Relaxed structures: P63/mmc Pt2B(0001) on Pbca ZnSb(010)

14 cells of Pt2B(0001) on 2 of ZnSb(010), with [10-10] along [10-1]; the film is strained by +0.8% and −3.9% in the plane and +1.8% along its normal. The learned potential PET-MAD placed the film on the substrate, for up to three pairs of terminations. DFT then relaxed up to 6 Å on each side of the interface, with the rest of the substrate held and the rest of the film rigid, and the same atoms of each slab alone.

The interface (42 B, 84 Pt, 48 Sb and 48 Zn atoms), relaxed in r2SCAN+rVV10:
222
Lattice="6.194 8.0971 0 -6.194 8.0971 0 0 0 50.4" pbc="T T F"
Sb -2.239 3.196 6.953
Sb -5.336 8.953 6.954
Sb 0.858 8.953 6.954
Sb -2.239 11.293 6.953
Zn -0.556 4.98 7.912
Zn -3.65 7.169 7.916
Zn 2.544 7.169 7.916
Zn -0.556 13.077 7.912
Sb 2.131 4.704 8.529
Sb -0.962 7.444 8.53
Sb 5.233 7.444 8.53
Sb 2.131 12.801 8.529
Zn 0.086 2.669 8.707
Zn -3.01 9.478 8.705
Zn 3.184 9.478 8.705
Zn 0.086 10.766 8.707
Zn -2.898 5.067 10.893
Zn 3.297 5.067 10.893
Zn 0.201 7.082 10.898
Zn 0.201 15.179 10.898
Sb -0.919 3.166 11.112
Sb -4.015 8.983 11.109
Sb 2.179 8.983 11.109
Sb -0.919 11.263 11.112
Sb 0.881 4.934 12.357
Sb -2.216 7.211 12.357
Sb 3.978 7.211 12.357
Sb 0.881 13.031 12.357
Zn -0.241 1.024 12.526
Zn -0.241 9.121 12.526
Zn -3.338 11.122 12.526
Zn 2.856 11.122 12.526
Zn -0.241 5.072 14.756
Zn -3.338 7.073 14.756
Zn 2.856 7.073 14.756
Zn -0.241 13.169 14.756
Sb -2.216 3.163 14.924
Sb -5.313 8.983 14.924
Sb 0.881 8.983 14.924
Sb -2.216 11.26 14.924
Sb 2.216 4.934 16.203
Sb -0.881 7.211 16.203
Sb 5.313 7.211 16.203
Sb 2.216 13.031 16.203
Zn 0.241 3.025 16.372
Zn -2.856 9.121 16.372
Zn 3.338 9.121 16.372
Zn 0.241 11.122 16.372
Zn -2.856 5.072 18.602
Zn 3.338 5.072 18.602
Zn 0.241 7.073 18.602
Zn 0.241 15.17 18.602
Sb -0.881 3.163 18.77
Sb -3.978 8.983 18.77
Sb 2.216 8.983 18.77
Sb -0.881 11.26 18.77
Sb 0.881 4.934 20.049
Sb -2.216 7.211 20.049
Sb 3.978 7.211 20.049
Sb 0.881 13.031 20.049
Zn -0.241 1.024 20.218
Zn -0.241 9.121 20.218
Zn -3.338 11.122 20.218
Zn 2.856 11.122 20.218
Zn -0.241 5.072 22.447
Zn -3.338 7.073 22.447
Zn 2.856 7.073 22.447
Zn -0.241 13.169 22.447
Sb -2.216 3.163 22.616
Sb -5.313 8.983 22.616
Sb 0.881 8.983 22.616
Sb -2.216 11.26 22.616
Sb 2.225 4.937 23.911
Sb -0.902 7.209 23.884
Sb 5.327 7.212 23.92
Sb 2.193 13.024 23.891
Zn 0.287 3.035 24.006
Zn 3.359 9.108 24.022
Zn -2.854 9.133 24.092
Zn 0.223 11.112 24.09
Sb -0.93 3.216 26.328
Zn -2.965 4.916 26.332
Zn 0.115 7.141 26.326
Zn 3.214 4.875 26.378
Sb 2.177 8.888 26.395
Zn 0.194 15.425 26.394
Sb -3.957 8.995 26.496
Sb -0.878 11.259 26.515
Sb 4.016 7.099 27.59
Sb 0.827 4.951 27.782
Sb -2.246 7.099 27.794
Sb 0.91 13.11 27.762
Zn -0.335 1.383 28.093
Zn -0.026 9.262 28.072
Zn 3.034 10.742 28.057
Zn -3.352 11.039 28.092
Pt 0.83 3.275 30.122
Pt -0.947 7.902 30.111
Pt 1.684 9.037 30.137
Pt 2.135 11.917 30.142
Pt -1.379 5.016 30.206
Pt 1.281 6.138 30.219
Pt -3.551 6.776 30.198
Pt 3.929 7.29 30.189
Pt -3.12 9.689 30.242
Pt 4.343 10.184 30.212
Pt -0.484 10.745 30.186
Pt -2.692 12.493 30.221
Pt -0.02 13.641 30.208
Pt -5.808 8.498 30.276
B -0.829 3.433 31.567
B 1.852 4.585 31.617
B -3.029 5.151 31.577
B -0.383 6.318 31.59
B -5.234 6.914 31.611
B 2.253 7.493 31.594
B -2.611 8.086 31.615
B 0.078 9.214 31.587
B -4.795 9.814 31.598
B 2.706 10.357 31.602
B -2.141 10.968 31.642
B 0.481 12.084 31.623
B -1.701 13.834 31.615
B 4.944 8.646 31.663
Pt 0.827 3.283 32.961
Pt -1.378 5.002 33.022
Pt 1.256 6.15 33.007
Pt -3.571 6.719 32.987
Pt 3.912 7.317 32.953
Pt -0.943 7.882 32.95
Pt -5.781 8.484 33.039
Pt 1.706 9.056 33
Pt -3.147 9.633 33.032
Pt 4.375 10.233 32.998
Pt -0.496 10.775 33.02
Pt 2.159 11.948 32.965
Pt -2.703 12.524 33.032
Pt -0.039 13.685 32.981
Pt -0.181 1.919 35.398
Pt -2.393 3.654 35.398
Pt 0.262 4.811 35.398
Pt 2.917 5.968 35.398
Pt -1.95 6.546 35.398
Pt 0.704 7.703 35.398
Pt -4.162 8.281 35.398
Pt 3.359 8.859 35.398
Pt -1.508 9.438 35.398
Pt 1.147 10.595 35.398
Pt -3.72 11.173 35.398
Pt -1.065 12.33 35.398
Pt 1.589 13.486 35.398
Pt -0.623 15.221 35.398
B -0.739 3.485 36.814
B 1.916 4.642 36.814
B -2.951 5.22 36.814
B -0.296 6.377 36.814
B -5.163 6.955 36.814
B 2.358 7.534 36.814
B -2.509 8.112 36.814
B 5.013 8.691 36.814
B 0.146 9.269 36.814
B -4.721 9.847 36.814
B 2.801 10.426 36.814
B -2.066 11.004 36.814
B 0.588 12.161 36.814
B -1.624 13.896 36.814
Pt -0.182 1.918 38.228
Pt -2.394 3.653 38.228
Pt 0.26 4.81 38.228
Pt 2.915 5.966 38.228
Pt -1.952 6.545 38.228
Pt 0.703 7.702 38.228
Pt -4.164 8.28 38.228
Pt 3.357 8.858 38.228
Pt -1.51 9.437 38.228
Pt 1.145 10.593 38.228
Pt -3.722 11.172 38.228
Pt -1.067 12.328 38.228
Pt 1.587 13.485 38.228
Pt -0.625 15.22 38.228
Pt -0.718 3.504 40.634
Pt 1.937 4.661 40.634
Pt -2.93 5.239 40.634
Pt -0.276 6.396 40.634
Pt -5.142 6.974 40.634
Pt 2.379 7.553 40.634
Pt -2.488 8.131 40.634
Pt 5.034 8.709 40.634
Pt 0.167 9.288 40.634
Pt -4.7 9.866 40.634
Pt 2.822 10.444 40.634
Pt -2.045 11.023 40.634
Pt 0.609 12.18 40.634
Pt -1.603 13.915 40.634
B -0.157 1.936 42.109
B -2.37 3.671 42.109
B 0.285 4.828 42.109
B 2.94 5.985 42.109
B -1.927 6.563 42.109
B 0.727 7.72 42.109
B -4.139 8.298 42.109
B 3.382 8.877 42.109
B -1.485 9.455 42.109
B 1.17 10.612 42.109
B -3.697 11.19 42.109
B -1.042 12.347 42.109
B 1.612 13.503 42.109
B -0.6 15.239 42.109
Pt -0.714 3.498 43.488
Pt 1.941 4.655 43.488
Pt -2.926 5.233 43.488
Pt -0.271 6.39 43.488
Pt -5.138 6.968 43.488
Pt 2.384 7.547 43.488
Pt -2.483 8.125 43.488
Pt 5.038 8.704 43.488
Pt 0.171 9.282 43.488
Pt -4.695 9.86 43.488
Pt 2.826 10.439 43.488
Pt -2.041 11.017 43.488
Pt 0.614 12.174 43.488
Pt -1.598 13.909 43.488

The strained slab of P63/mmc Pt2B(0001) alone (42 B and 84 Pt atoms), relaxed in r2SCAN+rVV10:
126
Lattice="6.194 8.0971 0 -6.194 8.0971 0 0 0 26.88" pbc="T T F"
Pt 0.78 3.256 6.761
Pt -1.434 4.989 6.76
Pt 1.221 6.147 6.761
Pt -3.647 6.724 6.76
Pt 3.876 7.307 6.761
Pt -0.993 7.879 6.761
Pt -5.857 8.463 6.761
Pt 1.662 9.039 6.761
Pt -3.203 9.617 6.761
Pt 4.318 10.197 6.76
Pt -0.55 10.773 6.761
Pt 2.104 11.93 6.76
Pt -2.76 12.511 6.762
Pt -0.106 13.668 6.761
B 0.443 12.106 8.15
B -0.884 3.43 8.151
B 1.771 4.587 8.152
B -3.097 5.166 8.15
B -0.442 6.322 8.151
B 2.213 7.479 8.151
B -2.654 8.057 8.151
B 4.867 8.636 8.152
B 0 9.214 8.151
B -4.866 9.793 8.152
B 2.655 10.371 8.15
B -2.212 10.95 8.152
B -1.769 13.841 8.151
B 0.885 14.998 8.151
Pt 0.764 3.258 9.62
Pt -1.446 4.995 9.619
Pt 1.207 6.151 9.62
Pt -3.657 6.73 9.62
Pt 3.862 7.305 9.62
Pt -1.002 7.888 9.62
Pt -5.871 8.462 9.62
Pt 1.653 9.043 9.62
Pt -3.216 9.621 9.62
Pt 4.306 10.198 9.619
Pt -0.56 10.779 9.62
Pt 2.095 11.935 9.619
Pt -2.775 12.511 9.621
Pt -0.119 13.668 9.62
Pt -0.91 3.42 12.026
Pt 1.745 4.577 12.026
Pt -3.122 5.155 12.026
Pt -0.467 6.312 12.026
Pt 2.188 7.468 12.026
Pt -2.679 8.047 12.026
Pt 4.842 8.625 12.026
Pt -0.025 9.204 12.026
Pt -4.891 9.782 12.026
Pt 2.63 10.36 12.026
Pt -2.237 10.939 12.026
Pt 0.418 12.095 12.026
Pt -1.794 13.83 12.026
Pt 0.86 14.987 12.026
B 0.744 3.251 13.442
B -1.468 4.986 13.442
B 1.187 6.143 13.442
B -3.68 6.721 13.442
B 3.841 7.3 13.442
B -1.026 7.878 13.442
B -5.892 8.456 13.442
B 1.629 9.035 13.442
B -3.238 9.613 13.442
B 4.284 10.191 13.442
B -0.583 10.77 13.442
B 2.071 11.927 13.442
B -2.795 12.505 13.442
B -0.141 13.662 13.442
Pt -0.911 3.419 14.856
Pt 1.743 4.575 14.856
Pt -3.124 5.154 14.856
Pt -0.469 6.311 14.856
Pt 2.186 7.467 14.856
Pt -2.681 8.046 14.856
Pt 4.84 8.624 14.856
Pt -0.026 9.202 14.856
Pt -4.893 9.781 14.856
Pt 2.628 10.359 14.856
Pt -2.239 10.937 14.856
Pt 0.416 12.094 14.856
Pt -1.796 13.829 14.856
Pt 0.858 14.986 14.856
Pt 0.765 3.27 17.262
Pt -1.447 5.005 17.262
Pt 1.208 6.162 17.262
Pt -3.659 6.74 17.262
Pt 3.862 7.318 17.262
Pt -1.004 7.897 17.262
Pt -5.871 8.475 17.262
Pt 1.65 9.053 17.262
Pt -3.217 9.632 17.262
Pt 4.305 10.21 17.262
Pt -0.562 10.788 17.262
Pt 2.092 11.945 17.262
Pt -2.774 12.524 17.262
Pt -0.12 13.68 17.262
B -0.886 3.437 18.737
B 1.768 4.594 18.737
B -3.099 5.172 18.737
B -0.444 6.329 18.737
B 2.211 7.486 18.737
B -2.656 8.064 18.737
B 4.865 8.642 18.737
B -0.002 9.221 18.737
B -4.868 9.799 18.737
B 2.653 10.377 18.737
B -2.214 10.956 18.737
B 0.441 12.112 18.737
B -1.771 13.848 18.737
B 0.883 15.004 18.737
Pt 0.77 3.264 20.116
Pt -1.443 4.999 20.116
Pt 1.212 6.156 20.116
Pt -3.655 6.734 20.116
Pt 3.867 7.312 20.116
Pt -1 7.891 20.116
Pt -5.867 8.469 20.116
Pt 1.655 9.048 20.116
Pt -3.212 9.626 20.116
Pt 4.309 10.204 20.116
Pt -0.558 10.783 20.116
Pt 2.097 11.939 20.116
Pt -2.77 12.518 20.116
Pt -0.115 13.675 20.116
